Relaxed structures: P4/ncc Sr3SiO5(101) on C2/c BiO2(11-1)

1 cell of Sr3SiO5(101) on 2 of BiO2(11-1), with [010] along [1-10]; the film is strained by +4.8% and −3.5% in the plane and +0.0% along its normal. The learned potential PET-MAD placed the film on the substrate, for up to three pairs of terminations. DFT then relaxed up to 6 Å on each side of the interface, with the rest of the substrate held and the rest of the film rigid, and the same atoms of each slab alone.

The interface (40 Bi, 150 O, 14 Si and 42 Sr atoms), relaxed in r2SCAN+rVV10:
246
Lattice="6.6965 0 0 0.5475 13.3417 0 0 0 53.76" pbc="T T F"
O 3.958 3.484 7.218
O 0.883 10.155 7.218
Bi 6.08 3.845 7.405
Bi 3.005 10.516 7.405
O 6.036 5.941 7.616
O 2.962 12.612 7.616
O 1.191 3.727 8.972
O 4.813 10.397 8.972
Bi 3.251 3.611 9.137
O 3.41 5.747 9.076
Bi 6.873 10.282 9.137
O 7.032 12.418 9.076
Bi 1.599 0.109 9.288
Bi 5.221 6.78 9.288
O 5.392 3.583 9.398
O 2.317 10.254 9.398
O 3.152 1.493 9.492
O 6.774 8.164 9.492
O 0.214 1.305 10.253
O 3.836 7.976 10.253
Bi 0.166 3.35 11.007
O 5.926 5.838 10.957
Bi 3.788 10.021 11.007
O 2.852 12.509 10.957
Bi 5.12 0.085 11.084
Bi 2.046 6.756 11.084
O 2.899 4.09 11.193
O 6.521 10.761 11.193
O 5.043 2.141 11.808
O 1.968 8.812 11.808
O 1.921 1.859 12.585
O 5.543 8.529 12.585
O 3.353 6.521 12.842
O 6.975 13.192 12.842
Bi 3.62 3.129 12.956
Bi 5.431 6.465 12.956
Bi 0.545 9.8 12.956
Bi 2.356 13.135 12.956
O 0.812 6.409 13.071
O 4.434 13.079 13.071
O 5.322 4.383 13.313
O 2.248 11.054 13.313
O 2.2 4.149 14.086
O 5.822 10.82 14.086
O 4.249 2.13 14.71
O 1.175 8.8 14.71
Bi 2.146 6.215 14.788
Bi 5.768 12.886 14.788
Bi 0.39 2.961 14.892
Bi 4.012 9.632 14.892
O 1.361 0.376 14.97
O 4.983 7.047 14.97
O 0.335 5.027 15.594
O 3.957 11.698 15.594
O 3.91 4.793 16.367
O 0.835 11.464 16.367
O 1.724 2.768 16.61
O 5.346 9.439 16.61
Bi 3.801 2.712 16.724
Bi 5.612 6.047 16.724
Bi 0.727 9.383 16.724
Bi 2.537 12.718 16.724
O 5.878 2.655 16.839
O 2.804 9.326 16.839
O 3.692 0.63 17.081
O 0.618 7.301 17.081
O 0.571 0.396 17.854
O 4.192 7.067 17.854
O 6.242 5.047 18.478
O 3.167 11.718 18.478
Bi 0.516 2.462 18.556
Bi 4.138 9.133 18.556
O 3.353 3.294 18.738
Bi 2.382 5.879 18.66
O 6.975 9.965 18.738
Bi 6.004 12.55 18.66
O 5.402 1.274 19.362
O 2.327 7.945 19.362
O 2.28 1.04 20.135
O 5.902 7.711 20.135
O 3.716 5.686 20.378
O 0.641 12.357 20.378
Bi 3.983 2.281 20.48
Bi 5.806 5.631 20.527
Bi 0.897 8.954 20.494
Bi 2.718 12.292 20.515
O 1.185 5.584 20.613
O 4.792 12.293 20.57
O 2.6 10.191 20.825
O 5.673 3.554 20.867
O 6.127 10.052 21.472
O 2.578 3.37 21.556
O 4.524 1.274 22.222
Bi 0.772 2.136 22.222
Bi 4.376 8.851 22.245
Bi 2.572 5.39 22.304
O 1.319 7.94 22.291
Bi 6.121 12.085 22.276
O 2.247 12.827 22.504
O 5.342 6.096 22.584
O 4.23 10.894 22.936
O 0.788 4.169 23.155
O 2.12 1.826 23.856
O 5.683 8.952 23.955
O 1.218 10.681 23.969
O 6.203 1.713 24.143
O 4.257 3.966 24.058
O 3.063 8.236 24.172
Bi 4.141 1.815 24.297
Bi 1.006 8.591 24.348
Bi 2.98 11.82 24.282
Bi 6.06 4.998 24.35
O 4.711 13.029 24.611
O 6.957 6.713 25.125
O 1.862 12.893 25.61
Bi 0.963 1.727 25.741
Bi 4.468 8.48 25.771
O 3.85 10.571 25.941
O 6.669 4.023 26.111
Sr 6.427 11.608 26.086
O 3.414 2.169 26.214
O 0.689 9.229 26.313
O 2.805 6.984 26.96
O 5.772 0.56 27.081
Sr 2.481 4.099 27.636
O 1.145 1.697 28.224
Sr 0.526 7.461 28.184
O 4.841 8.183 28.164
Sr 3.466 0.523 28.253
Si 3.734 6.98 28.298
Sr 2.542 10.273 28.295
Si 0.087 0.425 28.357
O 1.36 12.329 28.379
Sr 5.687 3.465 28.462
O 4.38 5.499 28.485
O 3.626 2.708 29.355
O 4.552 11.612 29.456
O 2.832 7.416 29.566
O 0.633 9.536 29.617
O 5.976 0.734 29.714
O 1.255 4.821 29.68
O 6.275 6.718 30.64
Sr 5.033 8.899 30.558
Sr 1.388 2.216 30.67
O 2.923 13.275 30.833
Si 0.292 5.285 30.944
Sr 0.546 11.819 30.867
Si 3.902 11.954 30.917
Sr 3.638 5.264 31.003
O 5.959 4.003 31.068
O 3.102 10.575 31.338
Sr 1.687 8.365 31.438
Sr 4.727 1.709 31.454
O 4.991 12.399 32.071
O 3.746 7.396 32.349
O 2.805 3.12 32.434
O 1.048 5.548 32.397
O 0.13 1.277 32.587
O 6.095 9.556 32.729
Sr 2.207 0.234 33.486
Sr 5.816 6.928 33.48
O 1.239 11.428 33.523
O 4.641 4.583 33.8
Sr 0.247 3.389 33.885
Si 3.545 3.356 33.877
Si 0.469 10.015 33.884
Sr 3.818 10.011 33.866
O 1.51 8.753 33.952
O 4.195 1.896 34.236
Sr 2.461 6.455 34.242
Sr 6.077 13.143 34.242
O 2.508 3.839 35.044
O 3.931 12.122 35.157
O 4.478 7.854 35.313
O 6.46 10.284 35.329
O 0.309 6.012 35.484
O 1.188 0.954 35.602
O 6.194 2.898 36.406
Sr 4.861 4.994 36.4
Sr 1.78 11.683 36.401
O 2.725 9.38 36.685
O 5.751 0.209 36.841
Si 0.15 1.438 36.766
Sr 3.449 1.412 36.759
Sr 0.419 8.129 36.78
Si 3.77 8.121 36.758
O 3.003 6.706 37.117
Sr 1.488 4.565 37.157
Sr 5.124 11.211 37.163
O 4.838 8.585 37.914
O 3.563 3.518 38.056
O 0.889 1.672 38.209
O 3.193 12.586 38.247
O 0.518 10.743 38.4
O 5.936 5.681 38.541
Sr 5.657 3.052 39.292
O 1.08 7.552 39.335
Sr 2.595 9.7 39.298
O 4.482 0.707 39.612
Si 0.31 6.139 39.696
Sr 3.659 6.135 39.678
Si 3.933 12.822 39.689
Sr 0.635 12.855 39.697
O 1.351 4.877 39.764
O 4.584 11.362 40.048
Sr 2.302 2.579 40.055
Sr 5.918 9.267 40.054
O 2.897 13.305 40.856
O 3.772 8.246 40.969
O 4.319 3.978 41.125
O 6.301 6.408 41.142
O 0.15 2.136 41.297
O 1.576 10.42 41.414
Sr 4.754 1.182 42.172
Sr 1.575 7.851 42.159
O 6.5 12.382 42.199
O 2.604 5.585 42.433
Si 3.554 4.271 42.54
Sr 0.254 4.232 42.597
Si 0.616 11.012 42.603
O 2.733 2.873 42.815
Sr 3.82 10.825 42.764
Sr 1.35 0.696 42.978
Sr 4.95 7.311 42.966
O 6.259 9.779 42.955
O 3.057 8.578 43.848
O 1.57 11.522 43.831
O 4.49 4.612 43.856
O 6.098 1.972 44.076
O 0.287 6.592 44.115
O 3.496 0.09 44.239
Sr 2.309 6.061 44.991
Sr 6.215 12.839 45.126
Sr 3.407 2.347 45.209
O 1.06 3.833 45.255
Si 0.112 2.477 45.49
Si 3.444 8.721 45.455
O 4.575 7.51 45.65
O 4.117 10.193 45.611
Sr 6.664 9.278 45.668
O 1.1 1.215 45.84
Sr 5.777 5.397 45.781
Sr 2.581 12.06 46.098
O 2.116 8.276 46.261
O 5.543 2.91 46.422
O 7.159 11.352 46.527

The strained slab of P4/ncc Sr3SiO5(101) alone (70 O, 14 Si and 42 Sr atoms), relaxed in r2SCAN+rVV10:
126
Lattice="6.6965 0 0 0.5475 13.3417 0 0 0 33.6" pbc="T T F"
O 3.884 11.536 7.035
O 2.374 6.631 7.202
O 5.325 1.149 7.299
Sr 5.931 10.782 7.538
Sr 2.415 4.094 7.814
O 4.655 8.272 7.853
Sr 3.148 0.273 8.009
O 1.094 1.869 7.985
O 1.005 12.5 8.112
Si 6.604 0.696 8.171
Si 3.643 7.007 8.156
O 4.523 5.604 8.336
Sr 6.978 7.174 8.404
Sr 2.689 10.184 8.371
Sr 5.609 3.395 8.613
O 0.504 9.419 9.348
O 3.543 2.892 9.482
O 2.972 7.456 9.601
O 1.163 4.886 9.707
O 6.159 0.937 9.754
O 4.929 11.451 9.752
Sr 1.421 2.177 10.636
Sr 4.966 8.835 10.615
O 2.963 13.175 10.61
O 6.205 6.696 10.756
Sr 0.542 12.026 10.822
Si 0.249 5.261 11.027
Sr 3.627 5.304 11.015
Si 3.95 11.913 10.967
O 5.93 3.985 11.142
O 3.045 10.563 11.272
Sr 1.669 8.402 11.419
Sr 4.716 1.709 11.464
O 4.854 12.458 12.22
O 1.04 5.53 12.435
O 3.704 7.429 12.392
O 2.797 3.102 12.472
O 0.122 1.259 12.625
O 6.087 9.538 12.766
Sr 2.199 0.215 13.524
Sr 5.808 6.909 13.518
O 1.231 11.409 13.56
O 4.633 4.564 13.838
Si 3.537 3.337 13.915
Sr 0.239 3.371 13.922
Si 0.461 9.996 13.921
Sr 3.81 9.992 13.903
O 1.502 8.735 13.99
O 4.187 1.878 14.273
Sr 2.453 6.436 14.28
Sr 6.069 13.124 14.279
O 2.5 3.82 15.081
O 3.923 12.103 15.195
O 4.47 7.835 15.351
O 6.452 10.265 15.367
O 0.301 5.993 15.522
O 1.18 0.935 15.639
O 6.186 2.879 16.444
Sr 4.853 4.976 16.438
Sr 1.772 11.665 16.438
O 2.717 9.362 16.723
Si 0.142 1.42 16.803
Sr 3.441 1.393 16.797
Sr 0.411 8.111 16.817
Si 3.762 8.103 16.795
O 5.743 0.191 16.878
Sr 1.48 4.546 17.195
O 2.995 6.688 17.155
Sr 5.116 11.193 17.2
O 4.83 8.566 17.951
O 3.555 3.499 18.093
O 0.881 1.654 18.247
O 3.185 12.568 18.284
O 0.51 10.725 18.437
O 5.928 5.662 18.578
Sr 5.649 3.034 19.33
Sr 2.587 9.681 19.336
O 1.072 7.533 19.372
O 4.474 0.688 19.65
Si 0.302 6.12 19.733
Sr 3.651 6.116 19.715
Sr 0.627 12.836 19.734
Si 3.925 12.803 19.727
O 1.343 4.859 19.802
Sr 2.294 2.56 20.092
Sr 5.91 9.248 20.091
O 4.576 11.344 20.086
O 2.889 13.286 20.893
O 3.764 8.228 21.007
O 4.311 3.959 21.163
O 6.293 6.389 21.179
O 0.142 2.117 21.334
O 1.568 10.401 21.451
Sr 4.746 1.163 22.209
Sr 1.567 7.832 22.196
O 6.493 12.364 22.237
O 2.596 5.567 22.471
Sr 0.246 4.214 22.635
Si 3.546 4.252 22.578
Si 0.608 10.993 22.641
Sr 3.812 10.806 22.802
O 2.725 2.855 22.853
Sr 1.342 0.678 23.016
Sr 4.942 7.292 23.003
O 6.251 9.761 22.993
O 4.482 4.593 23.894
O 3.049 8.56 23.886
O 1.562 11.503 23.868
O 6.09 1.953 24.114
O 0.279 6.574 24.152
O 3.488 0.072 24.276
Sr 2.302 6.042 25.028
Sr 3.399 2.329 25.246
Sr 6.207 12.82 25.164
O 1.052 3.814 25.293
Si 0.104 2.458 25.527
Si 3.436 8.703 25.493
O 4.109 10.174 25.649
O 4.567 7.491 25.688
Sr 6.656 9.259 25.705
Sr 5.769 5.379 25.819
O 1.092 1.196 25.878
Sr 2.573 12.042 26.135
O 2.108 8.257 26.298
O 5.535 2.892 26.459
O 7.151 11.333 26.565

The interface (40 Bi, 150 O, 14 Si and 42 Sr atoms), relaxed in r2SCAN+rVV10:
246
Lattice="6.6965 0 0 0.5475 13.3417 0 0 0 53.76" pbc="T T F"
O 3.958 3.484 7.21
O 0.883 10.155 7.21
Bi 6.08 3.845 7.397
Bi 3.005 10.516 7.397
O 6.036 5.941 7.607
O 2.962 12.612 7.607
O 1.191 3.727 8.963
O 4.813 10.397 8.963
Bi 3.251 3.611 9.128
O 3.41 5.747 9.067
Bi 6.873 10.282 9.128
O 7.032 12.418 9.067
Bi 1.599 0.109 9.28
Bi 5.221 6.78 9.28
O 5.392 3.583 9.389
O 2.317 10.254 9.389
O 3.152 1.493 9.483
O 6.774 8.164 9.483
O 0.214 1.305 10.245
O 3.836 7.976 10.245
O 5.926 5.838 10.948
O 2.852 12.509 10.948
Bi 0.166 3.35 10.999
Bi 3.788 10.021 10.999
Bi 5.12 0.085 11.075
Bi 2.046 6.756 11.075
O 2.899 4.09 11.184
O 6.521 10.761 11.184
O 5.043 2.141 11.799
O 1.968 8.812 11.799
O 1.921 1.859 12.576
O 5.543 8.529 12.576
O 3.353 6.521 12.833
O 6.975 13.192 12.833
Bi 3.62 3.129 12.947
Bi 5.431 6.465 12.947
Bi 0.545 9.8 12.947
Bi 2.356 13.135 12.947
O 0.812 6.409 13.062
O 4.434 13.079 13.062
O 5.322 4.383 13.304
O 2.248 11.054 13.304
O 2.2 4.149 14.077
O 5.822 10.82 14.077
O 4.249 2.13 14.701
O 1.175 8.8 14.701
Bi 2.146 6.215 14.779
Bi 5.768 12.886 14.779
Bi 0.39 2.961 14.883
Bi 4.012 9.632 14.883
O 1.361 0.376 14.962
O 4.983 7.047 14.962
O 0.335 5.027 15.585
O 3.957 11.698 15.585
O 3.91 4.793 16.358
O 0.835 11.464 16.358
O 1.724 2.768 16.601
O 5.346 9.439 16.601
Bi 3.801 2.712 16.715
Bi 5.612 6.047 16.715
Bi 0.727 9.383 16.715
Bi 2.537 12.718 16.715
O 5.878 2.655 16.83
O 2.804 9.326 16.83
O 3.692 0.63 17.072
O 0.618 7.301 17.072
O 0.571 0.396 17.845
O 4.192 7.067 17.845
Bi 0.516 2.462 18.547
O 6.242 5.047 18.469
Bi 4.138 9.133 18.547
O 3.167 11.718 18.469
O 3.353 3.294 18.73
Bi 2.382 5.879 18.651
O 6.975 9.965 18.73
Bi 6.004 12.55 18.651
O 5.402 1.274 19.353
O 2.327 7.945 19.353
O 2.28 1.04 20.126
O 5.902 7.711 20.126
Bi 5.766 5.637 20.44
O 3.716 5.686 20.369
O 0.641 12.357 20.369
Bi 3.97 2.303 20.486
Bi 0.936 8.969 20.483
Bi 2.722 12.294 20.51
O 1.134 5.607 20.65
O 4.802 12.257 20.603
O 5.673 3.572 20.844
O 2.645 10.218 20.792
O 2.52 3.335 21.568
O 6.227 10.004 21.571
O 4.607 1.347 22.229
O 1.65 8.022 22.225
Bi 0.707 2.127 22.279
Bi 4.437 8.761 22.346
Bi 6.14 12.07 22.271
Bi 2.435 5.374 22.385
O 5.228 6.201 22.464
O 2.324 12.725 22.552
O 0.649 4.098 23.205
O 4.443 10.763 23.17
O 2.148 1.845 23.904
O 5.876 8.486 23.948
O 4.406 3.928 24.136
O 1.345 10.585 24.1
O 6.267 1.573 24.228
Bi 5.956 5.349 24.168
Bi 4.201 1.815 24.313
O 1.11 6.343 24.337
Bi 1.241 8.452 24.3
O 3.307 8.239 24.378
Bi 3.079 11.78 24.363
O 4.765 13.057 24.486
O 1.87 12.95 25.63
Bi 1.082 1.644 25.772
O 5.351 6.274 25.888
Sr 6.45 11.544 25.874
Bi 4.856 8.443 25.965
O 3.871 10.908 26.113
O 0.586 8.881 26.247
O 3.448 2.001 26.269
O 5.633 0.251 27.143
O 2.125 5.979 27.426
Sr 2.383 3.566 27.947
O 4.187 7.708 28.04
O 1.201 1.083 28.22
Sr 3.839 12.952 28.2
Sr 6.63 6.454 28.333
Sr 2.01 9.479 28.297
O 1.126 11.777 28.317
Si 7.24 13.29 28.342
Si 3.356 6.323 28.399
O 4.35 5.003 28.494
Sr 5.426 2.757 28.627
O 6.999 8.519 29.517
O 0.69 4.203 29.57
O 5.903 0.346 29.701
O 3.446 2.4 29.772
O 4.764 11.043 29.847
O 2.839 6.661 29.901
Sr 4.785 8.331 30.622
Sr 1.218 1.544 30.781
O 2.975 12.77 30.76
O 5.831 5.929 30.966
Sr 7.03 11.313 31.004
Si 6.792 4.607 31.059
O 2.673 10.059 31.079
Si 3.716 11.333 31.057
Sr 3.553 4.651 31.173
O 5.964 3.24 31.468
Sr 1.453 7.739 31.518
Sr 4.525 1.016 31.559
O 1.203 5.019 32.187
O 6.592 0.079 32.475
O 4.456 11.568 32.525
O 6.213 9.14 32.562
O 3.538 7.297 32.715
O 2.259 2.234 32.857
Sr 5.615 6.253 33.614
Sr 2.527 12.948 33.608
O 4.1 4.106 33.651
O 1.353 10.602 33.928
Si 3.33 2.693 34.012
Sr 6.679 2.688 33.994
Sr 3.655 9.409 34.013
Si 6.953 9.376 34.005
O 4.371 1.431 34.08
Sr 2.241 5.821 34.37
O 0.907 7.916 34.364
Sr 5.87 12.474 34.37
O 5.916 9.858 35.172
O 6.792 4.8 35.285
O 0.642 0.531 35.441
O 2.624 2.962 35.457
O 3.717 12.031 35.612
O 4.596 6.973 35.73
Sr 4.64 4.361 36.528
O 2.906 8.917 36.534
Sr 1.573 11.014 36.528
O 5.586 2.058 36.813
Sr 3.28 0.807 36.908
Si 6.63 0.799 36.885
Sr 6.857 7.432 36.887
Si 3.558 7.458 36.894
O 2.463 6.229 36.969
O 6.411 12.726 37.245
Sr 1.288 3.889 37.291
Sr 4.896 10.584 37.285
O 1.002 1.263 38.042
O 6.971 9.537 38.184
O 4.297 7.692 38.337
O 6.054 5.264 38.375
O 3.379 3.421 38.528
O 2.647 11.7 38.669
Sr 5.456 2.378 39.426
Sr 2.369 9.072 39.42
O 3.941 0.23 39.463
O 1.194 6.727 39.74
Sr 3.496 5.533 39.825
Si 6.794 5.5 39.817
Si 3.718 12.159 39.824
Sr 7.067 12.154 39.806
O 4.759 10.897 39.892
Sr 2.082 1.945 40.182
O 0.748 4.04 40.176
Sr 5.71 8.598 40.183
O 5.757 5.982 40.984
O 6.633 0.924 41.097
O 1.031 9.997 41.253
O 3.013 12.428 41.27
O 3.558 8.155 41.425
O 4.437 3.098 41.542
Sr 4.502 0.487 42.306
O 2.665 5.01 42.301
Sr 1.382 7.226 42.292
Sr 6.732 3.542 42.668
Si 3.382 3.599 42.69
Si 7.068 10.329 42.728
O 6.048 11.615 42.686
O 2.354 2.312 42.827
Sr 3.721 10.172 42.85
Sr 4.73 6.725 43.094
Sr 1.689 13.31 43.09
O 6.227 8.966 43.153
O 1.523 10.8 43.785
O 5.973 1.458 44.029
O 6.745 5.676 44.03
O 2.755 7.698 44.119
O 4.024 3.903 44.178
O 3.794 12.906 44.478
Sr 2.069 5.378 45.11
Sr 5.955 12.272 45.291
Sr 3.06 1.753 45.377
Si 6.559 1.812 45.543
O 0.838 3.158 45.477
Si 3.226 7.97 45.68
O 3.872 9.461 45.744
Sr 6.463 8.606 45.849
O 0.775 0.497 45.878
Sr 5.538 4.678 45.891
O 4.43 6.826 45.871
Sr 2.382 11.382 46.112
O 5.259 2.149 46.457
O 1.912 7.522 46.524
O 6.947 10.695 46.55

The strained slab of P4/ncc Sr3SiO5(101) alone (70 O, 14 Si and 42 Sr atoms), relaxed in r2SCAN+rVV10:
126
Lattice="6.6965 0 0 0.5475 13.3417 0 0 0 33.6" pbc="T T F"
O 3.727 10.917 7.125
O 5.142 0.642 7.266
O 2.141 6.071 7.277
Sr 5.787 10.191 7.627
Sr 2.253 3.52 7.835
O 4.39 7.705 7.877
O 0.956 1.304 7.952
Sr 3.511 13 7.973
Si 6.429 0.162 8.127
O 0.824 11.967 8.074
O 4.368 5.016 8.233
Si 3.443 6.399 8.196
Sr 6.657 6.489 8.324
Sr 2.477 9.468 8.321
Sr 5.439 2.825 8.637
O 7.022 8.654 9.237
O 0.748 4.296 9.496
O 5.967 0.435 9.693
O 3.365 2.527 9.702
O 2.899 6.737 9.719
O 4.949 10.869 9.894
Sr 4.842 8.29 10.625
O 3.047 12.704 10.589
Sr 1.241 1.537 10.665
O 5.866 5.981 10.847
Sr 7.161 11.476 10.878
Si 6.827 4.657 10.979
O 2.745 10.04 10.973
Si 3.815 11.3 10.976
Sr 3.535 4.701 11.063
O 5.99 3.298 11.366
Sr 1.508 7.807 11.39
Sr 4.533 1.048 11.461
O 1.221 5.093 12.108
O 6.635 0.121 12.41
O 4.488 11.584 12.449
O 6.245 9.156 12.487
O 3.57 7.313 12.64
O 2.291 2.25 12.781
Sr 5.647 6.269 13.538
Sr 2.559 12.963 13.532
O 4.132 4.121 13.575
Si 3.362 2.709 13.936
Sr 6.711 2.704 13.918
Sr 3.687 9.425 13.937
Si 6.985 9.391 13.929
O 1.385 10.618 13.852
O 4.403 1.447 14.004
Sr 2.273 5.837 14.294
O 0.939 7.932 14.288
Sr 5.901 12.49 14.295
O 5.948 9.874 15.096
O 6.823 4.816 15.209
O 0.674 0.547 15.366
O 2.656 2.978 15.382
O 3.749 12.047 15.537
O 4.628 6.989 15.654
Sr 4.672 4.377 16.453
O 2.938 8.933 16.459
Sr 1.604 11.03 16.453
O 5.618 2.074 16.737
Sr 3.312 0.823 16.832
Si 6.662 0.815 16.81
Sr 6.889 7.447 16.812
Si 3.59 7.474 16.818
O 2.494 6.245 16.893
Sr 1.32 3.905 17.215
Sr 4.928 10.6 17.209
O 6.443 12.742 17.169
O 1.034 1.279 17.966
O 7.003 9.553 18.108
O 6.086 5.28 18.299
O 4.329 7.708 18.262
O 3.41 3.437 18.452
O 2.679 11.716 18.593
Sr 2.4 9.088 19.345
O 3.973 0.246 19.387
Sr 5.488 2.394 19.351
Sr 3.528 5.549 19.749
Si 6.826 5.516 19.741
O 1.225 6.742 19.665
Si 3.75 12.175 19.748
Sr 7.099 12.17 19.73
O 4.791 10.913 19.817
Sr 2.114 1.961 20.106
O 0.78 4.056 20.1
Sr 5.742 8.614 20.107
O 5.789 5.998 20.908
O 6.664 0.94 21.021
O 1.063 10.013 21.178
O 3.045 12.443 21.194
O 3.59 8.171 21.349
O 4.469 3.114 21.466
Sr 4.534 0.502 22.23
O 2.696 5.026 22.225
Sr 1.414 7.242 22.217
Si 3.414 3.615 22.615
Sr 6.764 3.558 22.592
O 6.08 11.631 22.61
Si 7.1 10.345 22.652
O 2.386 2.328 22.751
Sr 3.753 10.188 22.774
Sr 4.762 6.741 23.018
Sr 1.721 13.326 23.014
O 6.259 8.981 23.078
O 1.555 10.816 23.709
O 6.005 1.474 23.953
O 6.777 5.692 23.954
O 2.787 7.714 24.044
O 4.056 3.919 24.103
O 3.826 12.922 24.402
Sr 2.101 5.394 25.034
Sr 5.987 12.288 25.215
Sr 3.092 1.769 25.302
O 0.87 3.174 25.401
Si 6.591 1.828 25.467
Si 3.258 7.986 25.604
O 3.904 9.477 25.668
O 0.807 0.513 25.802
Sr 5.57 4.694 25.815
O 4.462 6.842 25.795
Sr 6.494 8.622 25.774
Sr 2.414 11.398 26.036
O 5.291 2.165 26.382
O 1.944 7.538 26.448
O 6.979 10.711 26.475
